Relaxed structures from a DFT study of interstitial Ir in HfO2 (P21/c)

They can include metastable forms and reference structures, such as a clean host or a free molecule. Learned potentials proposed many of the starting structures, and made any amorphous part.

A periodic cell (Hf48IrO96, charge +3), relaxed in HSE06:
145
Lattice="-4.2489 10.3633 -5.2169 4.2489 10.3633 5.2169 11.0918 -5.1816 -5.2374" pbc="T T T"
Hf 7.726 5.399 -8.9
O 6.137 6.523 -7.942
O 6.595 3.863 -7.716
O 6.652 9.023 -7.733
O 3.199 6.056 -7.084
O 8.462 0.829 -6.995
O 8.462 6.037 -7.043
O 8.444 11.189 -7.007
Hf 5.09 10.157 -6.759
Hf 5.054 5.007 -6.74
Hf 7.316 2.396 -6.311
Hf 2.157 7.62 -6.286
Hf 7.282 7.555 -6.315
O 9.084 -1.777 -6.083
O 3.899 3.484 -6.062
O 9.048 3.455 -6.051
O 9.023 8.58 -6.05
O -1.257 8.64 -6.013
O 3.892 8.651 -6.043
O 10.85 -3.936 -5.33
O 5.735 1.282 -5.334
O 10.863 1.257 -5.339
O 0.594 6.427 -5.3
O 5.697 6.445 -5.341
O 10.861 6.411 -5.342
O 10.732 11.547 -5.25
O 0.639 11.628 -5.338
O 5.723 11.624 -5.341
O 6.209 3.952 -5.127
O 1.063 9.116 -5.134
O 6.207 9.106 -5.13
O 8.047 1.783 -4.419
O 2.912 6.919 -4.431
O 8.022 6.908 -4.418
O -2.18 12.055 -4.427
O 2.929 12.103 -4.415
O 7.986 12.14 -4.386
Hf 4.668 2.82 -4.159
Hf 9.788 2.808 -4.154
Hf 4.641 7.992 -4.15
Hf 9.754 7.967 -4.158
Hf 9.774 -2.364 -4.144
Hf -0.458 7.962 -4.094
Hf -0.484 13.147 -4.137
Hf 4.64 13.186 -4.146
Hf 9.7 13.15 -4.096
Hf 6.922 15.729 -3.751
Hf 11.98 0.206 -3.711
Hf 6.92 0.262 -3.711
Hf 1.763 5.393 -3.697
Hf 6.872 5.397 -3.698
Hf 12.016 5.356 -3.729
Hf 11.976 10.514 -3.659
Hf 1.765 10.587 -3.689
Hf 6.851 10.576 -3.717
O 8.626 -0.826 -3.462
O 8.608 9.535 -3.474
O 8.593 14.742 -3.472
O 3.485 4.317 -3.432
O 8.608 4.326 -3.427
O -1.655 9.474 -3.431
O 3.473 9.501 -3.42
O 3.44 14.689 -3.382
O 10.475 6.5 -2.753
O 10.418 1.34 -2.736
O 5.305 1.353 -2.723
O 0.188 6.504 -2.707
O 5.308 6.53 -2.719
O 0.185 11.688 -2.724
O 5.3 11.733 -2.723
O 10.424 11.712 -2.707
O 5.854 -1.285 -2.575
O 4.873 17.115 -2.636
O 0.678 3.812 -2.509
O 10.933 3.841 -2.528
O 5.793 3.857 -2.508
O 0.67 9.014 -2.513
O 5.79 9.041 -2.525
O 10.895 9.015 -2.545
O 0.673 14.192 -2.509
O 5.767 14.283 -2.525
O 2.538 0.856 -1.85
O 7.625 0.893 -1.821
O 2.505 6.043 -1.812
O 12.726 5.985 -1.781
O 7.633 6.071 -1.801
O 2.493 11.227 -1.8
O 7.605 11.238 -1.825
O 2.43 16.4 -1.732
Hf 9.344 4.964 -1.569
Hf 9.343 10.212 -1.594
Hf 4.289 -0.124 -1.54
Hf -0.873 4.969 -1.515
Hf 4.213 4.957 -1.543
Hf -0.893 10.148 -1.534
Hf 4.215 10.152 -1.535
Hf -0.941 15.283 -1.521
Hf 4.225 15.286 -1.476
Hf 11.619 7.576 -1.157
Hf 1.338 2.359 -1.086
Hf 6.462 2.398 -1.095
Hf 11.545 2.364 -1.109
Hf 1.338 7.553 -1.082
Hf 6.436 7.583 -1.138
Hf 1.311 12.725 -1.073
Hf 6.441 12.751 -1.112
O 8.205 8.652 -0.871
Hf 1.089 17.864 -0.864
O 3.049 3.442 -0.817
O 13.302 3.409 -0.828
O 8.158 3.489 -0.805
O 3.066 8.626 -0.801
O 3.024 13.831 -0.777
O 4.915 6.429 -0.098
O 10.028 6.454 -0.136
O 4.871 11.632 -0.114
O 10.587 9.179 -0.002
O 0.255 3.92 0.109
O 5.339 3.917 0.106
O 10.469 3.936 0.078
O 0.281 9.1 0.109
O 5.384 9.118 0.068
O 0.243 14.263 0.102
O 5.356 14.276 0.099
O 0.199 19.454 0.121
O 2.086 6.894 0.811
O 7.236 6.905 0.781
O 12.266 6.954 0.792
Hf 9.138 8.044 0.848
O 2.079 12.061 0.83
O 7.203 12.077 0.762
O 2.022 17.256 0.856
Hf 3.822 7.925 1.054
Hf 3.786 13.157 1.097
Hf 5.938 5.305 1.525
Hf 6.002 10.622 1.461
O 7.797 9.508 1.717
O 2.602 4.289 1.806
O 2.622 14.67 1.81
O 2.779 9.489 1.852
O 4.46 11.625 2.51
O 4.373 6.466 2.559
Ir 7.238 7.772 2.601
O 5.354 8.793 2.621
Hf 3.305 10.179 3.735

A periodic cell (Hf48IrO96, charge +4, net moment 1 μB), relaxed in HSE06:
145
Lattice="-4.2489 10.3633 -5.2169 4.2489 10.3633 5.2169 11.0918 -5.1816 -5.2374" pbc="T T T"
Hf 7.454 5.454 -8.705
O 6.034 6.586 -7.848
O 6.61 3.855 -7.74
O 6.657 9.051 -7.719
O 8.479 0.897 -7.051
O 3.309 5.963 -6.993
O 8.434 6.069 -7.02
O 8.488 11.267 -7.018
Hf 5.013 4.956 -6.675
Hf 5.086 10.159 -6.747
Hf 7.309 2.394 -6.309
Hf 2.238 7.526 -6.318
Hf 7.277 7.615 -6.245
O 9.032 3.491 -6.084
O 3.949 8.598 -6.065
O -1.155 8.67 -6.085
O 9.027 -1.705 -6.046
O 3.891 3.415 -6.018
O 9.018 8.655 -6.024
O 10.787 -3.874 -5.277
O 5.749 1.261 -5.34
O 10.846 1.267 -5.344
O 0.618 6.425 -5.334
O 5.725 6.426 -5.292
O 10.846 6.456 -5.335
O 5.742 11.626 -5.344
O 10.868 11.697 -5.33
O 1.17 9.055 -5.186
Ir -1.692 10.363 -5.221
O 0.154 11.349 -5.217
O 6.208 3.92 -5.123
O 6.204 9.11 -5.101
O 2.774 12.082 -4.488
O 8.066 1.766 -4.445
O 2.93 6.886 -4.417
O 8.037 6.936 -4.393
O -2.228 12.055 -4.358
O 7.992 12.118 -4.384
Hf 4.648 2.787 -4.154
Hf 9.793 2.831 -4.161
Hf 9.719 -2.345 -4.145
Hf -0.36 7.86 -4.135
Hf 4.644 7.965 -4.126
Hf 9.769 8.011 -4.141
Hf 4.65 13.141 -4.14
Hf 9.652 13.094 -4.097
Hf -0.443 13.227 -4.082
Hf 6.944 0.225 -3.788
Hf 11.965 0.233 -3.688
Hf 1.788 5.364 -3.701
Hf 6.878 5.397 -3.701
Hf 12.005 5.409 -3.713
Hf 1.736 10.525 -3.667
Hf 6.839 10.546 -3.678
Hf 11.996 10.596 -3.715
Hf 6.872 15.749 -3.716
O 8.649 -0.782 -3.47
O -1.67 9.532 -3.463
O 3.478 4.284 -3.412
O 8.623 4.332 -3.449
O 3.454 9.482 -3.425
O 8.595 9.532 -3.441
O 3.469 14.641 -3.445
O 8.615 14.707 -3.42
O 5.347 1.326 -2.723
O 10.427 1.374 -2.718
O 0.214 6.498 -2.72
O 5.294 6.501 -2.706
O 10.436 6.525 -2.734
O 0.165 11.719 -2.69
O 5.257 11.679 -2.734
O 10.417 11.7 -2.722
O 5.3 16.857 -2.744
O 5.923 -1.405 -2.615
O 5.79 3.844 -2.524
O 0.651 3.864 -2.506
O 10.949 3.865 -2.512
O 0.62 9.017 -2.527
O 5.77 9.019 -2.512
O 10.912 9.043 -2.54
O 0.675 14.229 -2.509
O 5.779 14.17 -2.528
Hf 4.503 -0.273 -1.758
O 2.535 0.83 -1.763
O 7.591 0.837 -1.827
O 2.495 6.022 -1.8
O 7.611 6.012 -1.805
O 12.753 6.062 -1.821
O 2.473 11.215 -1.816
O 7.583 11.212 -1.797
O 2.532 16.436 -1.842
Hf 9.367 4.998 -1.568
Hf 4.241 15.311 -1.558
Hf 4.21 4.949 -1.531
Hf -0.923 4.999 -1.524
Hf 4.201 10.135 -1.533
Hf 9.328 10.147 -1.545
Hf -0.877 10.197 -1.476
Hf -0.906 15.339 -1.511
Hf 11.556 2.403 -1.106
Hf 1.225 2.502 -1.091
Hf 6.554 2.45 -1.149
Hf 1.338 7.544 -1.074
Hf 6.437 7.533 -1.105
Hf 11.562 7.579 -1.12
Hf 6.413 12.713 -1.085
Hf 1.33 12.754 -1.086
Hf 1.308 17.863 -1.144
O 8.214 3.426 -0.862
O 8.169 8.608 -0.853
O 3.004 3.425 -0.78
O 13.432 3.462 -0.758
O 3.043 8.624 -0.807
O 3.052 13.824 -0.821
O 4.874 6.394 -0.103
O 10.002 6.435 -0.145
O 4.861 11.594 -0.105
O 10.481 9.118 0.046
O 0.711 19.74 -0.009
O 5.338 3.847 0.084
O 0.247 3.938 0.108
O 10.464 3.919 0.098
O 0.254 9.132 0.096
O 5.36 9.088 0.088
O 0.24 14.332 0.094
O 5.36 14.277 0.098
O 2.062 6.902 0.812
O 7.188 6.889 0.778
O 12.257 6.946 0.819
O 2.071 12.102 0.799
O 7.174 12.054 0.838
O 2.111 17.301 0.771
Hf 8.929 7.929 0.999
Hf 3.785 7.971 1.077
Hf 3.776 13.182 1.065
Hf 6.021 5.387 1.502
Hf 5.991 10.529 1.468
O 2.582 4.289 1.833
O 2.641 9.511 1.807
O 7.772 9.475 1.774
O 2.619 14.703 1.791
O 4.439 6.496 2.501
O 4.494 11.708 2.518
O 4.949 9.006 2.681
Hf 3.378 10.201 3.658

A periodic cell (Hf48IrO96, charge +2, net moment 1 μB), relaxed in HSE06:
145
Lattice="-4.2489 10.3633 -5.2169 4.2489 10.3633 5.2169 11.0918 -5.1816 -5.2374" pbc="T T T"
Hf 7.478 5.399 -8.746
O 6.052 6.57 -7.869
O 6.592 3.861 -7.681
O 6.659 9.039 -7.725
O 8.478 0.879 -7.051
O 3.321 5.997 -7.007
O 8.424 6.052 -7.013
O 8.477 11.234 -7.04
Hf 5.019 4.959 -6.68
Hf 5.085 10.156 -6.748
Hf 7.309 2.381 -6.317
Hf 2.219 7.536 -6.316
Hf 7.277 7.591 -6.266
O 9.029 3.48 -6.063
O -1.169 8.626 -6.091
O 3.937 8.612 -6.052
O 9.026 -1.713 -6.045
O 3.885 3.436 -6.012
O 9.017 8.637 -6.033
O 5.753 1.262 -5.363
O 10.852 1.263 -5.355
O 10.848 6.443 -5.357
O 0.626 11.618 -5.366
O 10.845 11.613 -5.352
O 10.81 -3.908 -5.286
O 0.619 6.436 -5.331
O 5.722 6.428 -5.298
O 5.733 11.618 -5.34
O 1.147 9.089 -5.177
Ir -1.692 10.363 -5.221
O 6.204 3.919 -5.1
O 6.212 9.108 -5.104
O 8.072 1.745 -4.451
O 2.931 6.894 -4.418
O 8.036 6.919 -4.401
O -2.214 12.1 -4.351
O 2.923 12.094 -4.422
O 8.026 12.092 -4.425
Hf 9.788 2.825 -4.16
Hf 9.738 -2.356 -4.148
Hf 4.648 2.8 -4.146
Hf -0.41 7.915 -4.148
Hf 4.648 7.979 -4.128
Hf 9.767 7.992 -4.146
Hf 9.722 13.147 -4.148
Hf -0.416 13.219 -4.117
Hf 4.66 13.165 -4.137
Hf 6.938 0.222 -3.783
Hf 11.979 0.223 -3.705
Hf 1.774 5.38 -3.698
Hf 6.872 5.393 -3.692
Hf 12 5.399 -3.712
Hf 1.761 10.572 -3.716
Hf 6.862 10.573 -3.695
Hf 11.988 10.577 -3.722
Hf 6.872 15.751 -3.715
O 8.636 -0.816 -3.456
O 3.479 4.302 -3.412
O 8.6 4.315 -3.436
O -1.744 9.461 -3.409
O 3.464 9.488 -3.426
O 8.596 9.512 -3.44
O 3.48 14.674 -3.423
O 8.608 14.699 -3.424
O 5.365 1.32 -2.782
O 10.418 1.35 -2.737
O 0.199 6.51 -2.73
O 5.297 6.51 -2.71
O 10.432 6.518 -2.743
O 0.166 11.695 -2.747
O 5.289 11.69 -2.721
O 10.428 11.711 -2.749
O 5.298 16.868 -2.738
O 5.905 -1.389 -2.595
O 5.778 3.833 -2.498
O 0.666 3.852 -2.495
O 10.917 3.854 -2.525
O 0.624 9.03 -2.543
O 5.774 9.026 -2.503
O 10.909 9.035 -2.536
O 0.678 14.213 -2.507
O 5.788 14.194 -2.509
O 7.598 0.845 -1.822
O 2.609 0.902 -1.816
O 2.494 6.041 -1.805
O 7.61 6.032 -1.806
O 12.743 6.056 -1.82
O 2.478 11.22 -1.82
O 7.606 11.229 -1.811
O 2.507 16.424 -1.815
Hf 4.479 -0.218 -1.717
Hf 9.344 4.971 -1.551
Hf 9.334 10.151 -1.554
Hf -0.909 4.983 -1.528
Hf 4.218 4.968 -1.524
Hf 4.206 10.146 -1.534
Hf -0.896 10.178 -1.51
Hf -0.91 15.317 -1.521
Hf 4.227 15.321 -1.541
Hf 1.275 2.448 -1.077
Hf 6.484 2.397 -1.098
Hf 11.546 2.379 -1.109
Hf 1.328 7.559 -1.091
Hf 6.439 7.552 -1.1
Hf 11.558 7.566 -1.118
Hf 1.333 12.743 -1.088
Hf 6.418 12.719 -1.086
Hf 1.281 17.87 -1.108
O 3.029 3.451 -0.786
O 8.18 3.452 -0.821
O 13.283 3.451 -0.824
O 3.041 8.638 -0.809
O 8.17 8.626 -0.845
O 3.052 13.816 -0.81
O 4.871 6.437 -0.109
O 9.995 6.436 -0.142
O 4.863 11.603 -0.1
O 0.246 3.927 0.105
O 5.361 3.932 0.106
O 10.473 3.926 0.094
O 0.251 9.123 0.092
O 5.358 9.101 0.111
O 10.484 9.117 0.052
O 0.244 14.289 0.1
O 5.354 14.281 0.109
O 0.239 19.471 0.14
O 2.062 6.91 0.801
O 7.189 6.907 0.787
O 12.269 6.932 0.806
O 2.073 12.088 0.8
O 7.177 12.064 0.817
O 2.085 17.275 0.778
Hf 8.929 7.953 1.02
Hf 3.781 7.983 1.08
Hf 3.786 13.167 1.082
Hf 6.024 5.409 1.512
Hf 6.01 10.548 1.501
O 2.607 4.302 1.806
O 2.637 9.506 1.812
O 7.782 9.492 1.767
O 2.62 14.684 1.797
O 4.436 6.513 2.498
O 4.49 11.696 2.534
O 4.948 9.031 2.738
Hf 3.353 10.154 3.707

A periodic cell (Hf48IrO96, charge +1), relaxed in HSE06:
145
Lattice="-4.2489 10.3633 -5.2169 4.2489 10.3633 5.2169 11.0918 -5.1816 -5.2374" pbc="T T T"
Hf 7.485 5.36 -8.8
O 6.06 6.554 -7.886
O 6.583 3.85 -7.673
O 6.662 9.03 -7.731
O 8.477 0.876 -7.053
O 3.328 6.012 -7.01
O 8.422 6.037 -7.028
O 8.475 11.22 -7.049
Hf 5.089 10.148 -6.753
Hf 5.026 4.961 -6.688
Hf 7.308 2.377 -6.321
Hf 2.211 7.545 -6.316
Hf 7.287 7.572 -6.287
O 9.027 3.477 -6.059
O -1.145 8.603 -6.101
O 9.023 -1.712 -6.047
O 3.885 3.443 -6.008
O 3.936 8.616 -6.048
O 9.021 8.633 -6.043
O 5.752 1.261 -5.367
O 10.855 1.261 -5.362
O 10.85 6.439 -5.367
O 0.78 11.67 -5.392
O 10.782 -3.917 -5.297
O 0.623 6.44 -5.328
O 5.726 6.428 -5.304
O 5.716 11.611 -5.342
O 10.844 11.594 -5.35
O 1.175 9.098 -5.166
Ir -1.692 10.363 -5.222
O 6.205 3.919 -5.096
O 6.217 9.1 -5.106
O 11.177 14.238 -5.071
O 8.072 1.738 -4.455
O 2.935 6.893 -4.416
O 8.044 6.908 -4.416
O 2.984 12.102 -4.405
O 8.003 12.061 -4.447
O -2.239 12.123 -4.341
Hf 9.785 2.822 -4.164
Hf -0.414 7.95 -4.158
Hf 9.767 7.992 -4.154
Hf 9.746 -2.364 -4.148
Hf 4.649 2.803 -4.142
Hf 4.649 7.978 -4.13
Hf 9.686 13.131 -4.139
Hf -0.424 13.181 -4.145
Hf 4.679 13.179 -4.125
Hf 6.931 0.22 -3.775
Hf 11.991 0.214 -3.715
Hf 1.769 5.384 -3.694
Hf 6.872 5.395 -3.694
Hf 11.998 5.397 -3.717
Hf 1.781 10.594 -3.733
Hf 6.854 10.563 -3.696
Hf 11.987 10.58 -3.728
Hf 6.868 15.76 -3.711
O 8.629 -0.831 -3.453
O 3.48 4.305 -3.41
O 8.59 4.307 -3.43
O -1.752 9.446 -3.401
O 3.477 9.492 -3.425
O 8.589 9.498 -3.435
O 3.482 14.688 -3.414
O 8.583 14.683 -3.411
O 5.374 1.331 -2.791
O 10.43 6.521 -2.751
O 0.181 11.69 -2.756
O 10.419 1.34 -2.749
O 0.199 6.518 -2.734
O 5.299 6.51 -2.71
O 5.303 11.692 -2.712
O 10.423 11.699 -2.748
O 5.295 16.877 -2.732
O 5.897 -1.373 -2.577
O 0.667 3.845 -2.492
O 5.783 3.845 -2.498
O 10.903 3.852 -2.535
O 0.632 9.037 -2.546
O 5.776 9.023 -2.496
O 10.907 9.034 -2.536
O 0.678 14.203 -2.513
O 5.787 14.204 -2.497
O 2.618 0.917 -1.825
O 7.623 0.861 -1.835
O 2.492 6.039 -1.8
O 7.617 6.046 -1.811
O 12.729 6.051 -1.821
O 2.488 11.225 -1.82
O 7.616 11.237 -1.817
O 2.488 16.419 -1.795
Hf 4.472 -0.179 -1.664
Hf 9.352 4.981 -1.55
Hf 9.334 10.149 -1.553
Hf -0.904 4.979 -1.531
Hf 4.219 4.964 -1.518
Hf 4.208 10.147 -1.529
Hf -0.902 10.174 -1.526
Hf -0.901 15.317 -1.531
Hf 4.215 15.33 -1.532
Hf 1.279 2.412 -1.067
Hf 6.52 2.414 -1.107
Hf 11.527 2.365 -1.122
Hf 1.325 7.563 -1.097
Hf 6.439 7.552 -1.092
Hf 11.557 7.566 -1.116
Hf 1.334 12.742 -1.094
Hf 6.422 12.722 -1.082
Hf 1.289 17.908 -1.08
O 3.037 3.435 -0.801
O 13.222 3.442 -0.841
O 8.203 3.484 -0.799
O 3.042 8.641 -0.81
O 8.162 8.636 -0.83
O 3.054 13.813 -0.807
O 4.867 6.445 -0.108
O 9.989 6.444 -0.14
O 4.865 11.606 -0.097
O 0.242 3.923 0.102
O 5.362 3.95 0.104
O 10.49 3.933 0.096
O 0.249 9.12 0.088
O 5.356 9.105 0.121
O 10.48 9.116 0.058
O 0.247 14.28 0.099
O 5.351 14.283 0.115
O 2.06 6.913 0.798
O 7.185 6.911 0.797
O 12.27 6.929 0.802
O 2.072 12.085 0.801
O 7.179 12.067 0.813
O 2.077 17.291 0.792
Hf 8.919 7.972 1.041
Hf 3.78 7.984 1.085
Hf 3.79 13.162 1.089
Hf 6.015 5.409 1.522
Hf 6.016 10.551 1.517
O 2.626 4.307 1.787
O 2.626 9.501 1.811
O 7.784 9.507 1.781
O 2.622 14.686 1.791
O 4.436 6.522 2.504
O 4.482 11.688 2.537
O 4.933 9.035 2.747
Hf 3.333 10.132 3.724

A periodic cell (Hf48IrO96, charge +1), relaxed in HSE06:
145
Lattice="-4.2489 10.3633 -5.2169 4.2489 10.3633 5.2169 11.0918 -5.1816 -5.2374" pbc="T T T"
Hf 7.749 5.401 -8.932
O 6.181 6.525 -7.966
O 6.658 9.038 -7.751
O 6.654 3.856 -7.75
O 8.477 11.244 -7.052
O 8.474 0.861 -7.047
O 3.368 6.051 -7.026
O 8.48 6.056 -7.036
Hf 5.103 4.986 -6.765
Hf 5.085 10.153 -6.768
Hf 7.278 2.369 -6.337
Hf 2.19 7.556 -6.307
Hf 7.308 7.571 -6.331
O 8.973 3.446 -6.056
O 9.02 -1.726 -6.041
O 3.954 3.488 -6.014
O -1.207 8.645 -6.025
O 3.913 8.641 -6.045
O 9.022 8.656 -6.045
O 10.849 -3.919 -5.365
O 5.74 6.449 -5.355
O 5.752 11.629 -5.365
O 10.854 11.628 -5.36
O 10.843 1.235 -5.348
O 5.716 1.252 -5.34
O 0.618 6.45 -5.323
O 10.782 6.45 -5.296
O 0.616 11.61 -5.312
O 6.231 9.12 -5.157
O 6.241 3.937 -5.119
O 11.177 3.879 -5.07
O 1.107 9.109 -5.094
O 8.071 12.105 -4.453
O 8.002 1.702 -4.445
O 2.936 6.916 -4.418
O 8.021 6.933 -4.413
O -2.177 12.09 -4.414
O 2.929 12.072 -4.402
Hf 9.767 -2.367 -4.152
Hf 4.67 7.977 -4.174
Hf 9.784 13.19 -4.162
Hf 4.678 2.821 -4.123
Hf 9.686 2.772 -4.137
Hf -0.469 7.989 -4.13
Hf 9.745 8.004 -4.146
Hf -0.46 13.167 -4.126
Hf 4.649 13.171 -4.14
Hf 6.931 10.588 -3.774
Hf 6.853 0.204 -3.694
Hf 11.986 0.222 -3.726
Hf 1.766 5.414 -3.693
Hf 6.868 5.401 -3.709
Hf 1.767 10.556 -3.698
Hf 11.991 10.582 -3.713
Hf 6.872 15.763 -3.692
Hf 11.734 5.364 -3.581
O 8.629 9.536 -3.451
O 8.589 -0.861 -3.433
O 3.482 4.329 -3.412
O 8.583 4.324 -3.409
O -1.623 9.506 -3.404
O 3.535 9.512 -3.434
O 3.48 14.673 -3.408
O 8.59 14.675 -3.428
O 5.374 11.698 -2.789
O 5.302 1.334 -2.71
O 10.423 1.341 -2.746
O 0.187 6.527 -2.711
O 5.294 6.518 -2.731
O 10.308 6.558 -2.667
O 0.233 11.693 -2.678
O 10.418 11.708 -2.747
O 5.298 16.878 -2.708
O 5.897 8.995 -2.575
O 5.776 -1.336 -2.494
O 0.678 3.844 -2.511
O 5.787 3.845 -2.495
O 10.832 3.855 -2.454
O 0.684 9.04 -2.468
O 10.911 9.035 -2.512
O 0.666 14.213 -2.49
O 5.783 14.212 -2.496
O 2.488 0.866 -1.818
O 7.616 0.878 -1.815
O 7.577 6.016 -1.792
O 12.671 6.042 -1.809
O 2.488 6.06 -1.794
O 7.623 11.229 -1.833
O 2.618 11.284 -1.823
O 2.492 16.407 -1.798
Hf 4.471 10.189 -1.662
Hf 4.208 -0.212 -1.527
Hf -0.901 4.958 -1.529
Hf 4.214 4.971 -1.53
Hf 9.275 4.965 -1.469
Hf -0.916 10.136 -1.491
Hf 9.338 10.152 -1.534
Hf -0.904 15.347 -1.529
Hf 4.219 15.331 -1.516
Hf 1.334 2.383 -1.092
Hf 6.421 2.363 -1.08
Hf 11.556 2.382 -1.102
Hf 1.289 7.549 -1.079
Hf 6.46 7.549 -1.097
Hf 11.536 7.576 -1.069
Hf 1.279 12.78 -1.066
Hf 6.519 12.781 -1.105
Hf 1.324 17.931 -1.096
O 3.104 8.607 -0.883
O 8.134 3.448 -0.79
O 3.054 3.454 -0.805
O 13.276 3.481 -0.84
O 8.185 8.62 -0.83
O 3.037 13.803 -0.799
O 5.029 11.674 -0.173
O 4.872 6.444 -0.109
O 9.975 6.432 -0.085
Ir 2.557 10.367 -0.003
O 0.247 3.921 0.101
O 5.351 3.925 0.117
O 10.453 3.924 0.123
O 5.423 9.103 0.053
O 10.465 9.104 0.112
O 0.242 14.29 0.104
O 5.362 14.318 0.105
O 0.248 19.488 0.09
O 2.077 6.932 0.794
O 7.183 6.897 0.802
O 12.293 6.912 0.803
O 7.232 12.107 0.814
O 2.06 17.28 0.8
O 2.01 12.128 0.878
Hf 3.835 7.955 1.061
Hf 8.898 7.982 1.089
Hf 3.825 13.185 1.073
Hf 6.018 5.388 1.524
Hf 6.03 10.598 1.486
O 2.622 4.327 1.793
O 2.496 9.45 1.818
O 7.726 9.497 1.794
O 2.626 14.675 1.788
O 4.447 6.522 2.485
O 4.429 11.695 2.463
O 4.881 9.042 2.673
Hf 3.347 10.179 3.693

A periodic cell (Hf48IrO96, charge -1), relaxed in HSE06:
145
Lattice="-4.2489 10.3633 -5.2169 4.2489 10.3633 5.2169 11.0918 -5.1816 -5.2374" pbc="T T T"
Hf 7.745 5.404 -8.926
O 6.17 6.525 -7.96
O 6.658 9.034 -7.752
O 6.653 3.854 -7.749
O 8.46 11.238 -7.058
O 8.464 0.869 -7.026
O 3.361 6.038 -7.024
O 8.462 6.035 -7.031
Hf 5.096 4.974 -6.764
Hf 5.087 10.141 -6.764
Hf 7.286 2.374 -6.329
Hf 2.184 7.544 -6.301
Hf 7.314 7.57 -6.323
O 9.04 -1.738 -6.068
O 8.993 3.445 -6.057
O 3.916 8.611 -6.054
O 9.009 8.657 -6.065
O 3.95 3.469 -6.029
O -1.194 8.639 -6.038
O 5.732 6.437 -5.351
O 5.748 11.619 -5.366
O 10.847 11.671 -5.381
O 10.85 -3.913 -5.34
O 5.733 1.248 -5.343
O 10.853 1.241 -5.347
O 0.609 6.434 -5.329
O 10.693 6.44 -5.33
O 0.627 11.601 -5.305
O 6.215 9.112 -5.156
O 6.242 3.934 -5.124
O 1.113 9.111 -5.096
O 8.019 1.716 -4.43
O 2.915 6.896 -4.397
O 8.013 6.944 -4.407
O -2.176 12.091 -4.394
O 2.938 12.071 -4.415
O 8.06 12.097 -4.449
Hf 9.769 -2.372 -4.157
Hf 9.737 2.782 -4.157
Hf 4.657 7.954 -4.163
Hf 9.776 13.18 -4.172
Hf 4.676 2.809 -4.133
Hf -0.464 7.989 -4.138
Hf 9.773 8.007 -4.14
Hf -0.447 13.16 -4.112
Hf 4.654 13.155 -4.128
Hf 6.866 0.204 -3.703
Hf 11.987 0.23 -3.737
Hf 1.735 5.351 -3.696
Hf 6.881 5.395 -3.712
Hf 11.797 5.406 -3.668
Hf 1.765 10.575 -3.684
Hf 6.902 10.575 -3.748
Hf 11.992 10.602 -3.717
Hf 6.87 15.766 -3.702
O 3.514 9.516 -3.478
O 8.598 -0.858 -3.443
O 3.487 4.314 -3.433
O 8.598 4.318 -3.432
O -1.616 9.507 -3.415
O 8.615 9.522 -3.447
O 3.471 14.648 -3.39
O 8.595 14.686 -3.443
O 5.359 11.674 -2.777
O 10.418 11.716 -2.752
O 5.313 1.324 -2.715
O 10.412 1.331 -2.749
O 0.202 6.548 -2.721
O 5.29 6.481 -2.736
O 10.292 6.553 -2.669
O 0.227 11.686 -2.669
O 5.301 16.871 -2.712
O 5.889 8.951 -2.583
O 5.789 -1.346 -2.497
O 0.659 3.835 -2.492
O 5.792 3.829 -2.502
O 10.858 3.838 -2.491
O 0.711 9.053 -2.478
O 10.901 9.061 -2.508
O 0.655 14.209 -2.487
O 5.782 14.204 -2.495
O 2.509 0.861 -1.811
O 7.614 0.856 -1.809
O 2.417 5.901 -1.762
O 7.59 5.993 -1.802
O 12.654 5.984 -1.756
O 7.637 11.229 -1.838
O 2.657 11.366 -1.8
O 2.49 16.419 -1.804
Hf 4.351 10.068 -1.628
Hf 4.218 -0.215 -1.535
Hf -0.888 4.979 -1.525
Hf 4.212 4.95 -1.529
Hf 9.312 4.96 -1.5
Hf -0.899 10.133 -1.505
Hf 9.335 10.142 -1.537
Hf 4.207 15.312 -1.506
Hf -0.904 15.363 -1.547
Hf 1.336 2.382 -1.09
Hf 6.436 2.363 -1.081
Hf 11.551 2.38 -1.11
Hf 1.364 7.544 -1.116
Hf 6.458 7.523 -1.104
Hf 11.553 7.562 -1.115
O 3.229 8.318 -1.071
Hf 6.489 12.746 -1.1
Hf 1.317 17.945 -1.121
Hf 1.259 12.77 -0.963
O 13.285 3.452 -0.855
O 3.088 3.404 -0.812
O 8.153 3.439 -0.8
O 8.193 8.602 -0.838
O 2.97 13.87 -0.748
O 5.075 11.595 -0.17
O 4.898 6.394 -0.109
O 9.989 6.425 -0.096
O 0.252 3.922 0.11
O 5.365 3.9 0.121
O 10.462 3.917 0.117
O 5.475 9.043 0.06
O 0.16 9.067 0.12
O 10.474 9.101 0.107
O 5.325 14.271 0.108
O 0.163 14.386 0.074
O 0.246 19.5 0.09
Ir 2.788 10.826 0.185
O 7.211 6.866 0.794
O 12.285 6.928 0.803
O 2.057 6.976 0.81
O 7.247 12.091 0.815
O 2.042 17.318 0.799
Hf 3.814 8.021 0.979
Hf 8.904 7.974 1.077
Hf 3.666 13.149 1.099
O 1.569 12.552 1.189
Hf 6.006 5.386 1.527
Hf 6.017 10.588 1.491
O 2.627 4.344 1.763
O 7.738 9.492 1.785
O 2.578 9.553 1.806
O 2.672 14.817 1.786
O 4.443 6.552 2.457
O 4.461 11.714 2.534
O 4.902 9.057 2.672
Hf 3.349 10.181 3.704
